Relaxed structures from a DFT study of interstitial P in HfZrO4 (P21)

They can include metastable forms and reference structures, such as a clean host or a free molecule. Learned potentials proposed many of the starting structures, and made any amorphous part.

A periodic cell (Hf32O128PZr32, charge +4, atomic moments summing to 0.8 μB), relaxed in r2SCAN:
193
Lattice="10.1016 -10.1551 -0.0009 -10.1016 -10.1551 0.0009 -10.097 0 -10.5312" pbc="T T T"
Hf -13.886 -10.181 -10.451
Hf -13.972 -15.254 -10.37
Hf -8.94 -15.218 -10.361
Hf -8.941 -10.152 -10.356
Hf -3.891 -10.152 -10.354
Hf -19.401 -10.114 -10.407
Hf -13.97 -5.07 -10.351
Hf -8.945 -5.08 -10.362
O -7.922 -17.069 -9.826
O -13.022 -11.961 -9.837
O -7.919 -11.96 -9.833
O -2.861 -11.965 -9.83
O -17.842 -11.611 -9.841
O -12.966 -6.911 -9.82
O -2.866 -6.866 -9.818
O -7.893 -6.836 -9.809
P -16.872 -10.273 -9.575
O -15.535 -11.329 -9.458
O -15.309 -13.917 -9.361
O -5.251 -13.985 -9.326
O -10.309 -13.949 -9.327
O -15.689 -9.022 -9.311
O -10.341 -8.874 -9.312
O -5.26 -8.873 -9.313
O -0.29 -8.832 -9.273
O -10.281 -3.779 -9.315
O -5.231 -16.558 -9.14
O -10.29 -16.474 -9.132
O -10.32 -11.414 -9.133
O -5.247 -11.426 -9.132
O -0.173 -11.412 -9.137
O -10.285 -6.325 -9.132
O -5.234 -6.324 -9.121
O -7.985 -19.654 -8.698
O -7.896 -4.235 -8.664
O -12.994 -14.518 -8.597
O -7.962 -14.543 -8.607
O -2.886 -14.537 -8.614
O -13.131 -9.474 -8.628
O -2.927 -9.46 -8.588
O -7.966 -9.441 -8.602
Zr -8.933 -12.677 -8.072
Zr -3.881 -12.68 -8.062
Zr -8.927 -7.612 -8.051
Zr -8.948 -17.694 -8.035
Zr -13.912 -12.76 -8.037
Zr -13.917 -7.589 -8.014
Zr -3.884 -7.605 -8.044
Zr -8.948 -2.539 -7.994
Zr -11.274 -15.208 -7.72
Zr -6.246 -15.222 -7.733
Zr -11.295 -10.134 -7.727
Zr -6.247 -10.147 -7.734
Zr -1.238 -10.135 -7.687
Zr -11.28 -5.053 -7.735
Zr -6.246 -5.072 -7.741
Zr -16.306 -10.155 -7.263
O -7.205 -17.09 -7.178
O -12.26 -11.999 -7.202
O -7.222 -11.984 -7.193
O -2.152 -11.993 -7.191
O -12.263 -6.905 -7.187
O -7.229 -6.883 -7.175
O -2.157 -6.898 -7.181
O -7.216 -1.829 -7.137
O -4.871 -13.955 -6.683
O -9.922 -13.948 -6.659
O -9.934 -8.873 -6.662
O -4.882 -8.879 -6.655
O 0.194 -8.881 -6.669
O -9.902 -3.792 -6.671
O -4.892 -3.816 -6.678
O -9.896 -16.486 -6.479
O -4.854 -16.471 -6.477
O -9.927 -11.396 -6.471
O -4.856 -11.417 -6.482
O 0.184 -11.42 -6.454
O -14.898 -8.831 -6.544
O -9.923 -6.332 -6.462
O -4.861 -6.343 -6.463
O -14.925 -11.453 -6.433
O -7.249 -14.505 -5.981
O -2.185 -14.489 -5.978
O -12.298 -9.422 -5.97
O -2.202 -9.403 -5.953
O -7.267 -4.352 -5.965
O -2.217 -4.321 -5.971
O -7.264 -9.402 -5.945
O 2.783 -9.321 -5.859
Hf -6.23 -12.701 -5.462
Hf -6.202 -17.692 -5.376
Hf -11.273 -12.686 -5.427
Hf -1.18 -12.701 -5.426
Hf -11.269 -7.613 -5.414
Hf -6.231 -7.607 -5.435
Hf -1.173 -7.599 -5.438
Hf -6.246 -2.608 -5.373
Hf -8.929 -15.219 -5.094
Hf -3.858 -15.222 -5.111
Hf -8.931 -10.16 -5.093
Hf -3.892 -10.146 -5.114
Hf -8.939 -5.087 -5.081
Hf -3.866 -5.101 -5.087
Hf 1.108 -10.161 -5.04
Hf -13.944 -10.144 -5.023
O -2.86 -17.044 -4.568
O 2.195 -11.953 -4.555
O -7.903 -11.944 -4.57
O -2.847 -11.943 -4.582
O -2.854 -6.889 -4.556
O -7.911 -6.881 -4.54
O 2.217 -6.83 -4.531
O -2.833 -1.775 -4.544
O -5.24 -13.965 -4.092
O -0.19 -13.96 -4.064
O -10.292 -8.881 -4.051
O -5.256 -8.89 -4.063
O -0.23 -8.879 -4.051
O -5.244 -3.834 -4.054
O -0.202 -3.8 -4.07
O 4.828 -8.874 -4.018
O -5.221 -16.491 -3.875
O -0.199 -16.497 -3.865
O -10.285 -11.422 -3.862
O -5.242 -11.429 -3.917
O -0.193 -11.424 -3.857
O 4.862 -11.431 -3.851
O -5.241 -6.365 -3.853
O -0.185 -6.346 -3.881
O -7.95 -14.504 -3.36
O -2.877 -14.522 -3.364
O -2.898 -19.585 -3.321
O 2.162 -14.53 -3.34
O -7.945 -9.465 -3.251
O -2.93 -9.474 -3.32
O 2.113 -9.472 -3.306
O -2.895 -4.377 -3.341
Zr -3.829 -12.689 -2.86
Zr -3.889 -17.75 -2.777
Zr -8.932 -12.697 -2.821
Zr 1.186 -12.686 -2.783
Zr -8.933 -7.592 -2.817
Zr -3.863 -7.621 -2.799
Zr 1.178 -7.614 -2.786
Zr -3.886 -2.54 -2.786
Zr -6.187 -10.2 -2.565
Zr -6.265 -15.267 -2.522
Zr -1.18 -15.212 -2.467
Zr -11.318 -10.167 -2.492
Zr -1.177 -10.145 -2.473
Zr -6.23 -5.064 -2.473
Zr -1.185 -5.083 -2.491
Zr 3.855 -10.146 -2.444
O -2.174 -17.053 -1.913
O -7.211 -12.006 -1.945
O -2.156 -11.983 -1.914
O 2.893 -12.007 -1.912
O -7.208 -6.963 -1.89
O -2.159 -6.92 -1.921
O 2.895 -6.926 -1.925
O -2.179 -1.839 -1.925
O -4.868 -13.999 -1.46
O 0.175 -13.952 -1.388
O -9.931 -8.872 -1.39
O -4.939 -8.879 -1.35
O 0.174 -8.875 -1.385
O 5.244 -8.885 -1.378
O -4.875 -3.805 -1.396
O 0.172 -3.815 -1.406
O -4.806 -11.447 -1.325
O -4.87 -16.5 -1.201
O 0.192 -16.494 -1.208
O -9.959 -11.454 -1.204
O 0.189 -11.416 -1.202
O 5.236 -11.421 -1.191
O -4.837 -6.319 -1.212
O 0.201 -6.339 -1.206
O -2.212 -14.49 -0.697
O 2.86 -14.538 -0.693
O -2.183 -9.404 -0.712
O 2.841 -9.411 -0.683
O 7.933 -9.438 -0.676
O -2.201 -4.363 -0.699
O 2.828 -4.346 -0.74
O -7.194 -9.628 -0.468
Hf -6.151 -12.832 -0.35
Hf -1.221 -17.716 -0.176
Hf -1.171 -12.691 -0.174
Hf 3.869 -12.699 -0.162
Hf -1.158 -7.591 -0.176
Hf 3.867 -7.618 -0.156
Hf -6.201 -7.477 -0.182
Hf -1.241 -2.594 -0.182

A periodic cell (Hf16O64PZr16, charge -1), relaxed in r2SCAN:
97
Lattice="-0.0046 0 10.5321 10.0993 0 5.2652 -0.0023 10.1551 5.266" pbc="T T T"
O 1.905 0.285 2.022
Zr 1.083 2.44 2.383
O 2.716 3.513 3.411
O 0.237 6.34 3.843
O 0.194 1.272 3.886
O 5.45 1.216 4.031
O 0.176 3.81 4.053
O 7.989 0.685 4.603
O 2.893 5.862 4.557
O 2.902 0.68 4.682
Hf 3.956 2.488 5.127
Hf 1.219 5.064 5.406
Hf 1.167 0.004 5.459
Hf 6.266 0.001 5.471
O 2.163 8.259 5.899
O 2.241 3.25 5.958
O 7.232 3.254 5.962
O 4.853 1.295 6.539
O 9.862 1.268 6.456
O 4.874 6.342 6.461
O 4.884 3.814 6.671
O 2.139 0.688 7.242
O 7.208 0.685 7.226
O 2.164 5.767 7.182
O 7.217 5.773 7.197
Zr 1.194 2.561 7.735
Zr 6.244 7.619 7.736
Zr 1.179 7.654 7.692
Zr 6.231 2.562 7.769
Zr 3.877 0.039 8.1
Zr 8.94 0.001 8.069
Zr 3.873 5.086 8.057
Zr 8.952 5.081 8.057
Zr 3.852 10.093 8.145
O 2.915 3.241 8.594
O 7.958 3.237 8.6
O 2.892 8.237 8.623
O 7.949 8.322 8.598
O 0.196 1.295 9.13
O 0.179 6.374 9.097
O 5.25 6.354 9.13
O 5.234 1.297 9.164
O 0.16 3.847 9.274
O 5.268 3.83 9.313
O 0.202 8.895 9.332
O 5.233 8.871 9.356
O 7.925 0.742 9.834
O 2.877 5.796 9.835
O 7.965 5.817 9.806
O 2.851 0.75 9.911
Hf 8.947 7.606 10.342
Hf 3.845 2.583 10.402
Hf 8.928 2.56 10.374
Hf 3.863 7.62 10.372
Hf 1.159 5.104 10.662
Hf 6.253 5.138 10.664
O 2.02 3.324 11.06
O 7.28 3.305 11.234
O 7.249 8.319 11.208
O 2.194 8.362 11.231
O 4.917 1.203 11.704
O 9.913 1.286 11.74
O 9.936 6.332 11.698
O 4.888 6.449 11.74
O 5.007 4.033 11.846
O 9.944 3.813 11.914
O 9.842 8.849 11.891
O 4.877 8.941 11.956
O 2.208 5.843 12.411
O 7.232 5.842 12.436
O 7.234 0.715 12.459
P 3.556 2.375 12.972
Zr 6.169 2.557 12.999
Zr 1.203 7.639 12.995
Zr 6.259 7.681 12.987
Zr 8.921 0.024 13.338
Zr 8.916 5.088 13.294
Zr 3.934 5.243 13.318
O 7.903 3.27 13.888
O 2.923 8.333 13.868
O 7.956 8.344 13.888
O 5.283 6.409 14.403
O 5.211 3.87 14.611
O 0.204 8.875 14.569
O 5.257 8.921 14.604
O 7.918 5.816 15.099
Hf 8.908 2.561 15.59
Hf 3.9 7.638 15.643
Hf 8.942 7.616 15.623
Hf 6.246 5.075 15.976
Hf 1.159 10.108 15.96
Hf 6.268 10.143 15.968
O 7.258 8.339 16.496
O 9.908 6.362 17.002
O 9.861 3.813 17.155
O 4.863 8.863 17.213
O 9.918 8.895 17.194

A periodic cell (Hf32O128PZr32, charge -1), relaxed in r2SCAN:
193
Lattice="10.1016 -10.1551 -0.0009 -10.1016 -10.1551 0.0009 -10.097 0 -10.5312" pbc="T T T"
Hf -9.188 -14.915 -10.433
Hf -13.948 -10.183 -10.37
Hf -8.92 -10.089 -10.365
Hf -3.859 -10.138 -10.354
Hf -13.967 -15.217 -10.349
Hf -19.007 -10.128 -10.315
Hf -13.962 -5.122 -10.316
Hf -8.908 -5.046 -10.348
O -7.924 -1.863 -9.879
O -7.922 -17.978 -9.84
P -7.404 -16.361 -9.822
O -12.995 -11.966 -9.824
O -2.84 -11.917 -9.837
O -7.904 -11.833 -9.826
O -12.865 -6.898 -9.832
O -7.883 -6.851 -9.822
O -2.819 -6.863 -9.824
O -5.258 -13.958 -9.368
O -10.459 -13.812 -9.262
O -15.313 -8.87 -9.346
O -5.233 -8.86 -9.329
O -0.25 -8.862 -9.269
O -10.282 -8.823 -9.313
O -10.265 -3.769 -9.331
O -5.243 -3.789 -9.326
O -10.232 -16.429 -9.164
O -0.196 -11.404 -9.154
O -15.343 -11.412 -9.123
O -5.231 -11.402 -9.118
O -10.306 -11.333 -9.15
O -10.251 -6.298 -9.123
O -5.214 -6.33 -9.113
O -4.845 -16.367 -8.836
O -13.027 -14.544 -8.567
O -2.814 -14.435 -8.646
O -7.969 -14.247 -8.647
O -12.975 -9.492 -8.62
O -7.938 -9.4 -8.596
O -2.903 -9.445 -8.594
O -7.933 -4.363 -8.587
O -8.079 -19.934 -8.425
Zr -3.88 -12.694 -8.078
Zr -8.927 -12.583 -8.051
Zr -8.905 -7.569 -8.055
Zr -3.85 -7.59 -8.059
Zr -8.892 -2.478 -8.078
Zr -8.961 -17.826 -8.001
Zr -13.981 -12.681 -8.038
Zr -13.892 -7.653 -7.976
Zr -6.303 -15.324 -7.734
Zr -11.288 -15.193 -7.711
Zr -16.337 -10.178 -7.695
Zr -11.271 -10.116 -7.717
Zr -6.226 -10.117 -7.734
Zr -1.192 -10.15 -7.73
Zr -6.225 -5.053 -7.727
Zr -11.259 -5.022 -7.741
O -12.263 -11.972 -7.182
O -2.162 -11.974 -7.187
O -7.225 -11.907 -7.155
O -12.228 -6.859 -7.162
O -7.182 -6.893 -7.191
O -2.123 -6.905 -7.193
O -7.146 -1.916 -7.181
O -7.198 -17.216 -7.146
O -4.85 -13.959 -6.677
O -9.912 -8.851 -6.651
O -4.86 -8.867 -6.678
O -9.896 -3.777 -6.683
O -9.923 -13.926 -6.646
O -14.967 -8.9 -6.635
O 0.181 -8.876 -6.612
O -4.854 -3.799 -6.638
O -9.895 -16.478 -6.466
O -4.851 -11.41 -6.479
O 0.201 -11.408 -6.461
O -9.885 -6.318 -6.47
O -4.832 -6.333 -6.458
O -14.944 -11.422 -6.448
O -9.934 -11.379 -6.442
O -4.906 -16.522 -6.337
O -7.271 -14.496 -5.984
O -2.191 -14.484 -5.963
O -12.32 -9.362 -5.971
O -7.248 -9.385 -5.958
O -2.195 -9.388 -5.976
O 2.886 -9.482 -5.903
O -7.221 -4.356 -5.941
O -2.199 -4.329 -5.949
Hf -6.216 -12.708 -5.478
Hf -6.221 -17.799 -5.37
Hf -11.281 -12.676 -5.423
Hf -1.162 -12.689 -5.44
Hf -11.257 -7.58 -5.424
Hf -6.215 -7.6 -5.435
Hf -1.163 -7.595 -5.423
Hf -6.206 -2.544 -5.408
Hf -8.941 -15.203 -5.086
Hf -3.896 -15.225 -5.111
Hf -13.964 -10.154 -5.072
Hf -3.855 -10.152 -5.122
Hf 1.18 -10.158 -5.072
Hf -8.919 -10.136 -5.093
Hf -8.915 -5.059 -5.11
Hf -3.89 -5.058 -5.08
O 2.202 -11.975 -4.565
O -7.882 -11.936 -4.567
O -2.825 -11.944 -4.565
O -7.918 -6.887 -4.591
O -2.848 -6.855 -4.579
O 2.203 -6.849 -4.56
O -2.86 -1.806 -4.551
O -2.828 -17.009 -4.542
O -5.264 -13.97 -4.073
O -0.181 -13.953 -4.091
O -5.232 -8.895 -4.102
O -0.182 -8.863 -4.054
O -10.295 -8.863 -4.05
O 4.894 -8.884 -4.033
O -5.259 -3.81 -4.027
O -0.207 -3.782 -4.049
O -0.188 -16.48 -3.883
O -5.197 -11.458 -3.912
O -10.282 -11.403 -3.857
O -5.238 -6.335 -3.863
O -0.185 -6.323 -3.87
O -5.212 -16.505 -3.797
O -0.154 -11.415 -3.841
O 4.878 -11.419 -3.844
O -2.852 -9.426 -3.386
O -2.864 -19.601 -3.334
O 2.157 -14.559 -3.343
O -7.963 -14.537 -3.338
O -2.908 -14.511 -3.346
O -7.962 -9.471 -3.338
O 2.177 -9.409 -3.342
O -2.899 -4.369 -3.33
Zr -3.842 -17.754 -2.773
Zr -8.926 -12.681 -2.799
Zr -3.87 -12.692 -2.803
Zr 1.238 -12.675 -2.785
Zr -8.937 -7.592 -2.823
Zr -3.829 -7.598 -2.837
Zr 1.197 -7.573 -2.798
Zr -3.88 -2.54 -2.762
Zr -6.244 -10.257 -2.577
Zr -6.233 -15.214 -2.462
Zr -1.215 -15.209 -2.514
Zr -1.158 -10.111 -2.48
Zr 3.885 -10.108 -2.451
Zr -11.264 -10.13 -2.436
Zr -6.259 -5.11 -2.409
Zr -1.182 -5.051 -2.45
O -7.148 -12.118 -2.002
O -7.159 -7.059 -2.029
O -2.114 -6.925 -1.952
O -2.127 -17.051 -1.912
O -2.191 -11.927 -1.93
O 2.892 -11.869 -1.935
O 2.911 -6.902 -1.92
O -2.149 -1.817 -1.92
O 0.037 -13.84 -1.486
O -4.784 -9.002 -1.518
O -4.853 -13.976 -1.403
O 5.262 -8.874 -1.385
O -9.882 -8.839 -1.365
O 0.205 -8.85 -1.409
O -4.924 -3.842 -1.391
O 0.187 -3.779 -1.396
O -4.834 -16.496 -1.176
O 0.216 -16.405 -1.216
O -4.838 -11.463 -1.217
O -9.884 -11.386 -1.19
O 0.202 -11.371 -1.199
O 5.255 -11.424 -1.187
O -4.783 -6.418 -1.209
O 0.221 -6.307 -1.202
O 2.646 -14.213 -0.832
O -7.149 -9.723 -0.764
O -2.205 -14.469 -0.691
O -2.167 -9.433 -0.692
O 2.865 -9.362 -0.695
O 7.922 -9.386 -0.689
O 2.877 -4.363 -0.684
O -2.201 -4.328 -0.704
Hf -6.133 -7.926 -0.395
Hf -1.132 -17.723 -0.155
Hf -6.219 -12.693 -0.18
Hf 3.844 -12.662 -0.153
Hf -1.234 -12.579 -0.2
Hf -1.138 -7.592 -0.173
Hf 3.89 -7.589 -0.156
Hf -1.172 -2.52 -0.159

A periodic cell (Hf16O64PZr16, charge +1), relaxed in r2SCAN:
97
Lattice="-0.0046 0 10.5321 10.0993 0 5.2652 -0.0023 10.1551 5.266" pbc="T T T"
O 2.16 0.718 1.903
Zr 1.182 2.559 2.428
Zr 3.886 0.058 2.74
O 2.904 3.163 3.345
O 0.236 1.28 3.854
O 5.24 1.273 3.851
O 0.147 6.391 3.926
O 0.24 3.845 4.054
O 2.901 0.67 4.566
O 2.808 5.865 4.627
Hf 3.879 2.49 5.135
Hf 1.195 0.007 5.435
Hf 6.273 0 5.418
Hf 1.153 5.099 5.467
O 7.262 3.269 5.939
O 2.213 3.304 5.964
O 2.205 8.375 5.967
O 4.865 6.346 6.424
O 4.898 1.237 6.45
O 9.905 1.283 6.458
O 4.881 3.789 6.674
O 7.251 0.675 7.159
O 2.196 0.763 7.161
O 7.168 5.746 7.21
O 2.179 5.792 7.273
Zr 6.309 2.517 7.694
Zr 1.192 2.564 7.726
Zr 1.19 7.648 7.723
Zr 6.239 7.618 7.713
Zr 3.934 5.04 7.998
Zr 8.958 0.03 8.054
Zr 8.907 5.11 8.096
O 8.033 3.219 8.581
O 2.928 3.269 8.578
O 7.955 8.319 8.593
O 2.9 8.354 8.594
O 5.235 1.221 9.087
O 0.19 1.288 9.115
O 5.142 6.371 9.079
O 5.46 3.686 9.211
O 0.178 6.371 9.172
O 0.171 3.836 9.318
O 0.208 8.904 9.31
O 5.294 8.934 9.272
O 2.857 0.736 9.784
O 7.929 0.729 9.811
O 7.906 5.841 9.818
O 2.737 5.926 10.036
Hf 3.906 2.494 10.245
Hf 8.998 2.53 10.335
Hf 3.898 7.819 10.298
Hf 8.941 7.648 10.361
Hf 6.343 4.935 10.644
Hf 1.182 0.021 10.689
Hf 6.233 0.012 10.674
Hf 0.91 5.105 10.762
P 3.706 4.998 11.049
O 2.11 3.188 11.151
O 7.345 3.237 11.214
O 7.247 8.359 11.214
O 2.223 8.405 11.26
O 4.742 6.295 11.56
O 4.871 1.322 11.7
O 9.933 1.283 11.731
O 9.907 6.374 11.77
O 9.933 3.829 11.936
O 4.887 8.841 11.903
O 9.923 8.904 11.916
O 5.151 3.9 12.133
O 7.219 0.677 12.429
O 7.209 5.827 12.404
O 1.891 5.769 12.601
Zr 1.17 7.629 13.031
Zr 6.287 7.612 13.009
Zr 6.297 2.502 13.057
Zr 8.935 0.003 13.302
Zr 8.905 5.118 13.316
Zr 3.872 10.128 13.295
Zr 3.775 5.003 13.482
O 7.951 3.294 13.875
O 2.893 8.324 13.874
O 7.947 8.34 13.854
O 5.217 6.336 14.353
O 0.19 8.921 14.593
O 5.264 8.874 14.575
O 5.205 3.783 14.694
O 7.895 0.772 15.049
O 7.886 5.849 15.069
Hf 8.927 2.531 15.604
Hf 3.887 7.636 15.621
Hf 8.909 7.671 15.616
Hf 6.228 5.076 15.947
O 7.229 8.352 16.48
O 9.753 6.39 17.034
O 9.856 3.822 17.178
O 4.86 8.903 17.174
O 9.92 8.901 17.171

A periodic cell (Hf32O128PZr32, charge +3), relaxed in r2SCAN:
193
Lattice="10.1016 -10.1551 -0.0009 -10.1016 -10.1551 0.0009 -10.097 0 -10.5312" pbc="T T T"
Hf -8.921 -15.228 -10.36
Hf -19.022 -10.165 -10.36
Hf -8.923 -10.171 -10.364
Hf -13.968 -10.124 -10.355
Hf -3.899 -10.141 -10.359
Hf -13.974 -5.063 -10.358
Hf -13.95 -15.221 -10.315
Hf -9.025 -5.261 -10.016
O -7.892 -17.033 -9.826
O -7.902 -11.975 -9.837
O -12.961 -11.947 -9.825
O -2.849 -11.94 -9.823
O -7.898 -6.974 -9.76
O -2.833 -6.856 -9.814
O -12.934 -6.847 -9.809
O -7.896 -1.835 -9.841
O -10.306 -13.971 -9.341
O -5.239 -13.954 -9.333
O -15.346 -8.866 -9.319
O -10.282 -8.913 -9.308
O -5.254 -8.885 -9.316
O -0.193 -8.897 -9.329
O -10.329 -3.829 -9.332
O -5.291 -3.789 -9.346
O -15.344 -11.395 -9.152
O -10.278 -16.511 -9.129
O -5.22 -16.479 -9.131
O -10.291 -11.439 -9.137
O -5.221 -11.421 -9.126
O -0.182 -11.434 -9.141
O -5.235 -6.339 -9.143
O -10.272 -6.421 -8.942
O -7.954 -19.623 -8.619
O -13.022 -14.512 -8.586
O -7.945 -14.531 -8.602
O -2.887 -14.508 -8.614
O -7.952 -9.523 -8.576
O -12.981 -9.419 -8.622
O -2.898 -9.446 -8.611
O -7.895 -4.354 -8.624
Zr -8.917 -17.779 -8.077
Zr -13.972 -12.668 -8.06
Zr -8.911 -12.684 -8.075
Zr -13.983 -7.596 -8.05
Zr -3.871 -7.618 -8.062
Zr -8.922 -2.511 -8.052
Zr -3.877 -12.686 -8.045
Zr -8.863 -7.718 -7.952
Zr -11.298 -15.238 -7.759
Zr -6.242 -15.227 -7.739
Zr -11.301 -10.175 -7.736
Zr -6.216 -10.164 -7.722
Zr -16.35 -10.13 -7.722
Zr -1.189 -10.147 -7.735
Zr -11.33 -5.068 -7.663
Zr -6.192 -5.067 -7.703
O -7.218 -17.06 -7.183
O -12.267 -11.998 -7.186
O -7.189 -12 -7.18
O -2.153 -11.995 -7.188
O -7.196 -6.88 -7.165
O -2.168 -6.916 -7.186
O -7.212 -1.825 -7.194
O -12.303 -6.871 -7.138
O -9.938 -13.979 -6.71
O -4.872 -13.968 -6.669
O -14.978 -8.883 -6.67
O 0.171 -8.883 -6.669
O -9.908 -3.812 -6.671
O -4.853 -3.8 -6.663
O -9.955 -8.915 -6.646
O -4.87 -8.886 -6.648
O -9.915 -16.509 -6.497
O -4.874 -16.503 -6.461
O -14.968 -11.42 -6.485
O -9.898 -11.439 -6.472
O -4.849 -11.427 -6.457
O 0.207 -11.417 -6.479
O -4.845 -6.338 -6.475
O -9.909 -6.367 -6.399
O -12.315 -9.42 -5.971
O -7.287 -9.358 -5.989
O -2.206 -9.432 -5.961
O 2.836 -9.395 -5.981
O -7.247 -4.34 -5.967
O -7.276 -14.472 -5.94
O -2.19 -14.469 -5.939
O -2.182 -4.36 -5.948
Hf -6.235 -17.789 -5.44
Hf -11.281 -12.711 -5.444
Hf -6.206 -12.7 -5.446
Hf -1.147 -12.669 -5.431
Hf -11.274 -7.618 -5.412
Hf -6.22 -7.602 -5.427
Hf -1.2 -7.629 -5.443
Hf -6.239 -2.537 -5.427
Hf -8.979 -15.254 -5.214
Hf -3.837 -15.259 -5.129
Hf -13.988 -10.175 -5.118
Hf -3.878 -10.159 -5.084
Hf -8.956 -10.102 -5.133
Hf 1.167 -10.144 -5.093
Hf -8.925 -5.086 -5.075
Hf -3.892 -5.071 -5.11
O -2.847 -11.967 -4.557
O -7.886 -11.892 -4.588
O 2.193 -11.946 -4.569
O 2.223 -6.789 -4.56
O -2.867 -1.83 -4.577
O -2.811 -17.03 -4.542
O -7.901 -6.902 -4.543
O -2.864 -6.865 -4.547
O -5.215 -14.002 -4.083
O -0.207 -13.956 -4.064
O -10.166 -13.915 -4.092
O -5.273 -8.894 -4.051
O -0.186 -8.868 -4.06
O 4.87 -8.898 -4.075
O -5.251 -3.8 -4.062
O -10.3 -8.852 -4.043
O -5.135 -16.567 -3.899
O -5.236 -11.448 -3.852
O -0.182 -11.412 -3.873
O 4.853 -11.417 -3.871
O -10.345 -11.349 -3.917
O -0.26 -6.357 -3.93
O -5.245 -6.341 -3.874
O -0.163 -16.487 -3.825
O -2.892 -19.647 -3.352
O 2.168 -9.418 -3.369
O -2.912 -4.359 -3.353
O -2.943 -14.57 -3.298
O 2.159 -14.525 -3.338
O -7.759 -14.326 -3.283
O -7.995 -9.533 -3.314
O -2.9 -9.45 -3.342
Zr -8.915 -12.408 -2.899
Zr -3.787 -17.846 -2.795
Zr -3.829 -12.674 -2.805
Zr 1.186 -12.688 -2.796
Zr -8.92 -7.609 -2.774
Zr -3.915 -7.625 -2.811
Zr 1.191 -7.578 -2.804
Zr -3.895 -2.5 -2.802
Zr -5.874 -15.335 -2.527
Zr -1.175 -15.229 -2.46
Zr -6.234 -10.139 -2.461
Zr -1.162 -10.132 -2.481
Zr 3.855 -10.128 -2.473
Zr -1.345 -5.198 -2.519
Zr -6.233 -5.065 -2.461
Zr -11.301 -10.125 -2.435
P 1.545 -4.978 -2.166
O 3.057 -7.066 -1.999
O -2.116 -17.104 -1.92
O -7.206 -11.982 -1.874
O -2.147 -11.986 -1.929
O 2.896 -11.98 -1.931
O -2.188 -6.951 -1.913
O -7.192 -6.926 -1.923
O -2.151 -1.839 -1.916
O 0.43 -3.946 -1.604
O 0.177 -13.961 -1.401
O -9.91 -8.905 -1.375
O -4.868 -8.879 -1.39
O 0.19 -8.866 -1.402
O 5.251 -8.89 -1.38
O -4.846 -3.805 -1.399
O -4.944 -13.937 -1.35
O -4.759 -16.496 -1.215
O 0.205 -16.503 -1.186
O -9.914 -11.473 -1.215
O -4.828 -11.395 -1.205
O 0.195 -11.415 -1.209
O 5.251 -11.418 -1.204
O -4.845 -6.337 -1.197
O 0.079 -6.349 -1.009
O 2.587 -4.75 -0.952
O -2.22 -14.483 -0.697
O 2.857 -14.494 -0.701
O -7.24 -9.428 -0.688
O -2.195 -9.437 -0.705
O 2.863 -9.438 -0.675
O 7.889 -9.415 -0.697
O -2.134 -4.324 -0.726
Hf -1.171 -12.688 -0.171
Hf 3.877 -12.692 -0.177
Hf -6.224 -7.606 -0.165
Hf 3.884 -7.648 -0.175
Hf -1.162 -17.77 -0.149
Hf -6.151 -12.564 -0.123
Hf -1.215 -7.699 -0.105
Hf -1.254 -2.513 -0.134

A periodic cell (Hf16O64PZr16, charge +3), relaxed in r2SCAN:
97
Lattice="-0.0046 0 10.5321 10.0993 0 5.2652 -0.0023 10.1551 5.266" pbc="T T T"
O 2.157 0.629 1.889
Zr 1.219 2.492 2.6
O 2.914 3.267 3.294
O 0.002 1.219 3.541
O 5.195 1.27 3.857
O 0.203 6.386 3.969
O 0.176 3.761 4.242
O 7.685 0.517 4.385
O 2.773 0.855 4.517
O 2.842 5.821 4.594
Hf 3.911 2.566 5.091
Hf 1.141 5.096 5.515
O 2.263 3.341 5.942
O 7.267 3.409 5.993
O 2.261 8.141 6.142
O 4.887 1.258 6.492
O 4.853 6.33 6.51
O 4.892 3.808 6.647
O 7.525 1 6.861
O 2.174 0.581 7.155
O 7.208 5.804 7.217
O 2.1 5.751 7.278
Zr 1.231 2.367 7.507
Zr 6.28 2.612 7.697
Zr 6.203 7.568 7.788
Zr 1.126 7.563 7.85
Zr 3.891 0.019 8.101
Zr 3.822 5.038 8.06
Zr 3.836 10.154 8.078
Zr 8.928 5.1 8.151
O 3.018 3.199 8.533
O 7.943 3.306 8.622
O 7.913 8.237 8.655
O 2.771 8.41 8.757
O 5.292 1.277 9.102
O 0.155 6.263 9.238
O 5.183 6.33 9.161
O 5.346 3.83 9.282
O 0.103 8.818 9.352
O 5.189 8.849 9.361
O 7.799 0.734 9.73
O 0.096 3.734 9.747
O 2.928 0.789 9.863
O 2.818 5.783 9.879
O 7.893 5.878 9.899
P 1.121 2.508 10.004
Hf 8.853 2.495 10.336
Hf 4.08 2.552 10.275
Hf 3.838 7.539 10.386
Hf 8.906 7.669 10.406
Hf 1.249 9.995 10.606
Hf 6.233 5.105 10.702
Hf 6.091 10.079 10.713
Hf 1.109 5.27 10.876
O 0.284 1.588 11.047
O 2.154 3.199 11.036
O 7.234 3.332 11.251
O 2.199 8.271 11.331
O 10.058 1.218 11.385
O 7.284 8.46 11.38
O 4.834 1.27 11.722
O 4.865 6.346 11.772
O 9.841 6.397 11.828
O 4.787 3.821 11.866
O 9.997 9.002 11.936
O 4.818 8.86 11.982
O 9.924 3.792 12.075
O 0.1 3.95 12.247
O 7.211 0.86 12.324
O 7.186 5.787 12.493
O 2.186 5.881 12.513
Zr 6.145 2.581 12.949
Zr 6.181 7.584 13.027
Zr 1.147 7.682 13.098
Zr 8.753 10.013 13.329
Zr 3.856 5.098 13.37
Zr 8.839 5.056 13.364
O 9.696 1.504 13.881
O 7.781 3.319 13.953
O 7.852 8.3 13.969
O 2.71 8.529 14.164
O 5.204 6.354 14.433
O 5.218 3.833 14.584
O 5.219 8.871 14.598
O 0.118 8.998 14.603
O 7.858 5.873 15.124
Hf 8.47 2.195 15.519
Hf 3.934 7.547 15.667
Hf 8.859 7.599 15.698
Hf 1.482 9.78 15.929
Hf 6.216 5.096 15.99
Hf 6.182 10.144 15.984
O 7.295 8.478 16.623
O 9.836 6.413 17.12
O 4.846 8.87 17.224
O 9.953 8.868 17.197
Zr 8.769 10.051 18.41
